Relaxed surfaces of Ti2MoNb7S4Te12 (P-6m2)

Miller indices refer to the conventional cell with roughly a = 7.2 Å, c = 14.1 Å. A slab's termination, or an adsorbate's site, needn't be the most stable one. Unless it was free, the lattice is the bulk crystal's, which may come from another functional.

A (0001) slab (1 Mo, 7 Nb, 4 S, 12 Te and 2 Ti atoms, net moment 3.4 μB), relaxed in r2SCAN with the first 13 atoms held:
26
Lattice="7.3044 0 0 -3.656 6.3236 0 0 0 27.0534" pbc="T T F"
S -0.005 4.217 10.728
Te 1.844 1.065 10.886
Te 5.466 1.061 10.891
Te 3.649 4.194 10.886
Ti -3.652 6.322 12.672
Te 0 2.16 14.391
Te -1.794 5.249 14.387
Te 1.778 5.243 14.391
S 3.654 2.106 14.567
Nb 0 0 16.168
Nb 3.642 0.252 16.168
Nb 2.06 3.026 16.168
Nb 5.253 3.044 16.168
Te 1.813 1.047 7.381
Te 5.493 1.045 7.38
Te 3.649 4.23 7.381
S -0.005 4.217 7.562
Nb -1.629 3.274 9.138
Nb 1.62 3.28 9.132
Nb -0.002 6.095 9.138
Mo 0 0 9.167
S 3.657 2.105 17.776
Te 0.001 2.168 17.937
Te -1.786 5.245 17.946
Te 1.772 5.238 17.937
Ti 7.294 0.006 19.533

A (0001) slab (2 Mo, 14 Nb, 8 S, 24 Te and 4 Ti atoms, net moment 7.7 μB), relaxed in r2SCAN with the first 18 atoms held:
52
Lattice="7.3044 0 0 0.0076 12.6473 0 0 0 28.8345" pbc="T T F"
S 3.65 2.106 12.486
S 7.306 8.429 12.486
Te 7.305 2.16 12.663
Te 1.794 5.249 12.666
Te 5.526 5.243 12.663
Te 3.657 8.483 12.663
Te 1.878 11.567 12.663
Te 5.45 11.573 12.666
Ti 3.652 6.322 14.381
Ti 7.308 12.645 14.381
Te 1.839 1.061 16.162
Te 5.461 1.065 16.167
Te 3.655 4.194 16.167
Te 1.812 7.389 16.167
Te 5.495 7.384 16.162
Te 0.007 10.518 16.167
S 0.005 4.217 16.325
S 3.662 10.541 16.325
Ti 0.004 0.024 7.528
Te 0.001 2.194 9.119
Te 1.822 5.274 9.092
Te 5.493 5.271 9.092
Te 3.657 8.421 9.087
Te 1.882 11.551 9.113
Te 5.441 11.554 9.111
S 3.649 2.116 9.274
S 7.305 8.414 9.295
Nb 0.001 0.004 10.896
Nb 3.656 0.267 10.884
Nb 5.232 3.05 10.873
Nb 2.07 3.055 10.88
Nb 3.659 6.322 10.893
Nb 0.006 6.567 10.887
Nb 1.618 9.335 10.88
Nb 5.692 9.343 10.887
Mo 0.001 0.004 17.889
Nb 1.612 3.244 17.915
Nb 5.704 3.251 17.92
Nb 7.304 6.088 17.909
Mo 3.658 6.32 17.913
Nb 2.01 9.624 17.913
Nb 5.312 9.614 17.908
Nb 3.656 12.442 17.911
S 0.006 4.207 19.504
S 3.662 10.555 19.483
Te 3.656 4.149 19.635
Te 1.802 7.413 19.643
Te 5.51 7.411 19.645
Te 1.801 1.025 19.682
Te 5.502 1.029 19.68
Te 0.008 10.595 19.686
Ti 3.654 6.299 21.249

A (10-10) slab (2 Mo, 14 Nb, 8 S, 24 Te and 4 Ti atoms, net moment 3.3 μB), relaxed in r2SCAN with the first 20 atoms held:
52
Lattice="7.3044 0 0 0 14.0545 0 0 0 27.2025" pbc="T T F"
Te 5.518 5.247 11.509
Te 1.786 5.25 11.515
Te 1.786 8.804 11.515
Te 5.518 8.808 11.509
S 0.002 1.588 12.541
S 0.002 12.467 12.541
Te 3.657 1.746 12.564
Te 3.657 12.309 12.564
Nb 1.623 0 13.476
Nb 5.683 0 13.489
Nb 2.068 7.027 13.732
Nb 5.261 7.027 13.714
Te 0.007 5.25 14.598
Te 0.007 8.804 14.598
S 3.662 5.427 14.652
S 3.662 8.628 14.652
Te 1.851 1.746 15.693
Te 5.473 1.751 15.697
Te 1.851 12.309 15.693
Te 5.473 12.304 15.697
Nb 1.392 7.027 7.821
Nb 5.912 7.027 7.82
Te 3.652 5.207 8.107
Te 3.652 8.848 8.107
S 0 5.156 8.391
S 0 8.898 8.391
Te 1.817 1.708 9.297
Te 5.489 1.708 9.296
Te 1.817 12.347 9.297
Te 5.489 12.346 9.296
Nb 0 7.027 10.139
Ti 3.654 3.447 10.317
Ti 3.654 10.608 10.317
Mo 3.653 0 10.436
Nb 3.653 7.027 10.361
Nb 0.001 0 10.69
Nb 3.66 7.027 16.484
Mo 0.007 0 16.816
Nb 0.013 7.027 16.773
Ti 0.008 3.575 16.871
Ti 0.008 10.48 16.871
Nb 3.664 0 17.036
Te 1.876 5.269 17.895
Te 5.449 5.271 17.893
Te 1.876 8.786 17.895
Te 5.449 8.784 17.893
S 3.662 1.865 18.77
S 3.662 12.19 18.77
Te 0.009 1.784 19.029
Te 0.009 12.27 19.029
Nb 2.279 0 19.376
Nb 5.044 0 19.379

A (10-13) slab (3 Mo, 21 Nb, 12 S, 36 Te and 6 Ti atoms, net moment 1.5 μB), relaxed in r2SCAN with the first 30 atoms held:
78
Lattice="7.3044 0 0 -3.6637 23.6098 0 0 0 25.9045" pbc="T T F"
S 3.643 17.782 10.845
Te -0.007 17.857 10.986
Ti -0.004 20.629 11.154
Te -0.008 23.39 11.248
S 3.647 23.451 11.422
Te 3.649 10.697 11.944
Nb 1.605 1.548 12.15
S -0.005 10.81 12.058
Mo 3.646 13.449 12.079
Nb 5.716 1.533 12.161
Nb 0.003 13.266 12.214
Te 1.862 4.38 12.268
Te 5.434 4.373 12.269
Te -1.812 15.343 12.849
Te 1.81 15.342 12.855
Ti 0.004 6.262 13.008
Te -1.878 20.786 13.177
Te 1.855 20.788 13.171
Te 1.844 8.183 13.807
Te 5.466 8.177 13.806
Nb 3.634 22.914 13.812
Nb -1.629 10.993 13.898
Nb 1.615 11.004 13.89
S 0.006 1.747 13.994
Nb -0.007 22.712 13.962
Te 3.656 1.895 14.104
S -0.005 12.7 14.609
Te 3.649 12.776 14.75
Ti 3.652 15.548 14.919
Te 3.648 18.308 15.013
Te 0.347 5.994 7.26
Te 4.495 9.006 7.504
Ti 5.66 4.405 7.801
S 3.55 5.358 7.767
Te -0.008 15.838 7.986
S 3.644 15.949 8.227
Te 1.196 9.927 8.454
Mo -0.006 18.454 8.508
Nb 3.648 18.312 8.641
Nb 2.438 7.37 8.711
Te -1.841 20.415 8.82
Te 1.831 20.414 8.815
Nb 5.289 6.73 8.862
Ti 3.469 11.004 9.24
Te 1.785 2.445 9.341
Te 5.471 2.31 9.404
Te -1.853 13.196 9.993
Te 1.837 13.256 10.026
Nb 0.009 4.453 10.137
Nb 3.617 4.457 10.125
Nb -1.989 16.065 10.064
Nb 1.975 16.085 10.067
Te 0.149 7.329 10.524
S 3.688 6.904 10.689
S 0.008 18.452 14.98
S 3.586 5.728 15.457
Te -0.09 5.36 15.568
Mo -0.02 8.179 15.815
Nb 3.659 8.172 15.909
Nb -1.66 20.063 15.923
Nb 1.676 20.053 15.941
Te 1.85 22.889 16.056
Te -1.831 22.957 16.092
Te 1.762 10.13 16.646
Te 5.54 10.147 16.653
Ti 3.873 1.462 16.773
Te -1.6 15.499 16.975
Nb -0.045 17.82 17.2
Nb 2.035 5.925 17.319
Te 1.99 15.835 17.325
Nb 4.985 5.415 17.363
Nb 4.1 17.641 17.485
Te 6.076 2.74 17.614
S -0.006 20.13 17.77
Te 3.679 20.258 18.083
S 3.68 7.359 18.249
Te 2.781 3.57 18.347
Te -0.198 7.181 18.468

A (10-11) slab (2 Mo, 14 Nb, 8 S, 24 Te and 4 Ti atoms, net moment 3 μB), relaxed in r2SCAN with the first 21 atoms held:
52
Lattice="7.3044 0 0 -3.656 15.4116 0 0 0 26.3096" pbc="T T F"
S 3.651 13.401 11.131
Nb -0.006 3.917 11.212
Te 0.001 13.535 11.217
Nb -2.033 11.569 11.332
Nb 2.027 11.564 11.344
Nb 3.656 3.814 11.442
Te 1.786 1.75 11.699
Te 5.518 1.749 11.692
Te -1.805 9.067 12.638
Te 1.817 9.061 12.64
Ti 3.66 7.001 12.878
Te 1.786 4.991 13.157
Te 5.518 4.997 13.153
Te -1.805 12.251 14.071
Te 1.817 12.254 14.076
Mo 3.653 10.223 14.324
Nb 2.068 2.461 14.45
Nb 5.261 2.468 14.433
Te 0.007 0.485 14.51
Nb 0.01 10.13 14.532
S 3.662 0.624 14.632
Te -0.002 5.99 6.666
Te -1.841 14.629 8.002
Te 1.846 14.661 8.002
Te 3.649 3.157 8.62
Nb 1.379 5.006 8.8
Nb 5.921 5.005 8.801
Mo 0.019 12.825 8.769
S -0.001 3.036 8.935
Nb 3.639 12.746 8.952
Te 0 10.318 9.652
Ti 3.647 0.588 9.791
S 3.646 10.503 9.794
Te 3.651 6.373 10.073
S -0.003 6.209 10.364
S 0.024 7.819 15.341
Te 3.698 7.591 15.502
S 3.666 3.654 15.928
Ti 3.66 13.467 15.979
Te 0.014 3.772 16.059
Nb 3.615 1.416 16.89
Nb -1.463 8.688 17.046
Nb 1.553 8.711 17.031
S 0.004 10.603 16.953
Nb 0.431 1.262 17.089
Te 3.667 10.781 17.064
Ti 2.25 5.476 17.351
Te -1.588 14.52 17.538
Te 1.988 15.047 17.84
Te 0.061 7.004 18.643
Te 2.072 2.843 18.822
Te 3.639 7.624 18.765
